Relaxed structures from a DFT study of an O vacancy near the interface of amorphous ZrO2 on amorphous SiO2

They can include metastable forms and reference structures, such as a clean host or a free molecule. Learned potentials proposed many of the starting structures, and made any amorphous part.

A reaction's end (HO149Si35Zr40, charge +1), relaxed in HSE06:
225
Lattice="11 0 0 0 11 0 0 0 24.5741" pbc="T T T"
Si 8.013 2.407 0.228
O 7.091 3.783 0.2
Zr 3.294 10.751 0.289
O 0.752 8.706 0.413
O 1.256 3.27 0.553
Zr 4.363 7.582 0.947
O 7.047 1.292 0.953
O 9.328 2.838 1.098
Zr 10.706 4.675 1.074
O 8.836 5.855 1.2
O 6.272 8.037 1.224
Zr 10.795 10.321 1.23
O 1.588 0.277 1.32
O 9.036 8.745 1.35
Zr 7.271 10.104 1.49
O 3.975 0.855 1.937
O 9.088 0.164 1.997
O 3.39 9.24 1.968
Zr 2.263 2.134 2.121
O 0.664 5.919 2.279
O 4.18 3.322 2.53
O 3.469 6.678 2.538
Zr 7.863 4.965 2.72
Zr 5.678 1.944 2.754
O 0.225 9.107 2.916
O 0.252 1.66 3.035
O 7.415 3.003 3.035
O 5.876 10.807 2.962
Zr 9.297 1.917 3.138
O 9.777 4.222 3.144
Zr 1.717 7.683 3.279
O 7.587 9.149 3.294
Zr 9.385 8.267 3.374
O 1.727 3.624 3.458
O 5.958 5.365 3.503
Zr 3.719 10.463 3.581
Zr 3.89 4.995 3.726
O 2.578 1.053 4.011
O 8.258 6.529 3.99
Zr 0.343 5.058 4.302
O 8.256 0.594 4.429
O 10.933 7.16 4.435
O 2.713 8.807 4.574
O 5.364 1.696 4.692
O 2.179 6.011 4.672
Zr 6.751 10.093 4.875
Zr 1.127 2.056 5.044
O 9.967 2.401 5.222
O 4.745 10.136 5.238
Zr 6.605 6.239 5.347
O 9.25 9.006 5.299
O 3.802 3.859 5.435
O 6.222 8.206 5.513
O 4.566 6.27 5.568
O 0.283 0.226 5.685
O 1.151 3.928 5.895
O 7.359 4.452 5.908
O 10.047 5.36 5.873
Zr 9.237 0.468 6.186
Zr 4.198 8.328 6.244
Zr 9.868 7.355 6.295
Zr 4.43 2.154 6.401
Zr 9.005 3.717 6.591
O 2.404 1.629 6.719
Zr 2.671 5.13 6.704
O 7.373 10.663 6.757
O 8.06 6.869 7.115
Zr 0.965 10.082 7.153
O 8.404 1.906 7.323
O 0.445 8.063 7.303
O 2.893 9.713 7.303
O 3.051 6.981 7.494
O 4.893 0.481 7.579
O 5.878 2.742 7.734
O 9.944 10.354 7.804
O 5.072 8.601 8.032
O 3.381 3.676 8.073
O 1.102 5.49 8.175
Zr 6.779 0.854 8.308
O 0.045 2.894 8.309
O 9.095 4.654 8.35
O 5.579 5.678 8.573
Zr 1.85 2.172 8.664
O 1.143 0.222 8.797
Zr 7.576 5.981 8.908
Zr 3.97 10.372 9.03
Zr 1.693 7.299 9.051
Zr 5.142 3.769 9.357
Zr 10.804 4.522 9.481
Zr 4.809 7.387 9.588
O 8.418 0.873 9.747
O 3.435 1.331 9.677
O 3.121 8.627 9.728
O 6.024 10.35 9.668
Zr 10.192 10.629 9.809
O 0.336 8.726 9.86
O 6.89 7.525 9.974
O 7.074 4.29 10.079
O 3.291 6.101 10.144
O 5.952 2.037 10.275
O 9.231 6.116 10.363
O 1.392 3.473 10.515
O 0.793 6.151 10.686
Zr 7.933 2.569 10.827
O 9.045 9.207 10.843
O 9.766 3.481 11.013
O 4.024 3.716 11.134
Zr 7.045 9.358 11.132
O 10.887 0.841 11.156
H 8.842 5.784 11.193
Zr 10.408 7.636 11.309
O 5.086 8.343 11.498
O 3.891 10.611 11.518
Zr 4.164 1.669 11.637
Zr 2.509 5.037 11.66
Zr 0.244 2.51 12.09
O 7.239 10.976 12.225
Si 4.209 9.338 12.453
O 2.345 1.874 12.58
O 7.801 2.42 12.743
O 0.426 7.868 12.908
O 5.374 1.582 13.168
O 0.934 4.308 13.173
O 3.425 5.893 13.187
O 7.341 8.267 13.155
Si 6.927 1.156 13.287
O 2.982 8.698 13.284
Si 8.585 7.159 13.485
O 5.281 9.744 13.628
O 0.275 1.796 13.951
Si 1.821 1.387 14.077
O 1.976 10.823 14.244
O 7.791 5.972 14.32
Si 6.222 8.628 14.329
O 9.602 4.153 14.457
Si 4.298 6.057 14.532
O 5.375 7.282 14.516
Si 0.086 7.624 14.479
Si 0.186 4.553 14.635
O 9.505 7.92 14.657
Si 2.376 9.34 14.656
O 7.417 0.778 14.758
O 5.007 4.616 14.76
O 0.402 6.12 14.916
O 2.743 2.156 15.126
Si 8.372 4.822 15.302
O 1.081 8.607 15.264
O 7.06 9.287 15.544
O 3.484 9.368 15.826
O 7.177 3.868 15.873
O 3.474 6.361 15.909
O 0.652 3.831 15.998
Si 7.644 10.767 15.971
Si 5.571 3.95 16.129
O 4.918 2.502 16.463
O 9.176 10.902 16.491
Si 3.379 2.036 16.607
O 9.091 5.454 16.6
O 0.282 1.429 17.086
O 6.76 0.245 17.223
O 3.127 0.558 17.166
Si 0.864 2.948 17.326
Si 3.379 9.989 17.314
O 5.056 4.88 17.369
Si 4.202 6.267 17.362
O 2.466 2.958 17.577
O 5.318 7.409 17.621
Si 9.977 0.664 17.683
O 4.726 9.859 18.125
Si 8.896 5.73 18.164
O 2.339 9.128 18.192
O 7.579 6.553 18.424
Si 6.171 10.398 18.44
O 9.132 1.818 18.48
O 3.099 6.537 18.513
O 0.138 3.487 18.675
O 10.15 6.59 18.68
Si 6.43 7.562 18.785
O 7.034 9.068 18.772
O 10.328 10.572 18.822
O 8.7 4.357 18.983
Si 2.58 7.907 19.236
Si 9.675 3.125 19.283
O 6.055 0.351 19.708
O 1.182 7.615 19.903
Si 10.649 7.247 20.05
O 5.879 7.171 20.259
Si 9.889 10.209 20.335
O 3.586 8.36 20.439
O 9.854 8.602 20.46
O 8.443 10.8 20.748
Si 7.039 0.567 20.938
O 9.676 2.912 20.908
O 7.214 2.154 21.064
O 10.508 6.154 21.246
Si 4.71 7.573 21.296
O 10.974 10.896 21.33
Si 8.376 2.906 21.876
O 4.003 6.266 21.937
O 6.275 0.031 22.249
O 7.851 4.372 22.297
O 5.388 8.537 22.44
O 1.132 7.518 22.712
Si 0.496 0.347 22.775
O 1.075 1.874 22.773
Si 10.773 6.585 22.779
O 2.663 4.093 22.992
O 5.25 4.207 22.954
Si 3.924 5.137 23.104
O 1.781 10.292 23.125
Si 6.092 9.777 23.209
O 8.532 2.1 23.293
O 9.528 7.465 23.27
Si 6.718 4.664 23.421
Si 2.034 2.79 23.721
Si 1.64 8.683 23.671
O 10.932 5.364 23.829
O 6.755 6.209 23.788
O 7.496 9.407 23.942
O 10.474 0.072 23.967
O 3.201 8.62 24.106
O 3.13 1.777 24.357
O 3.944 5.917 24.516
Zr 8.094 7.461 24.549
O 5.259 10.266 24.53
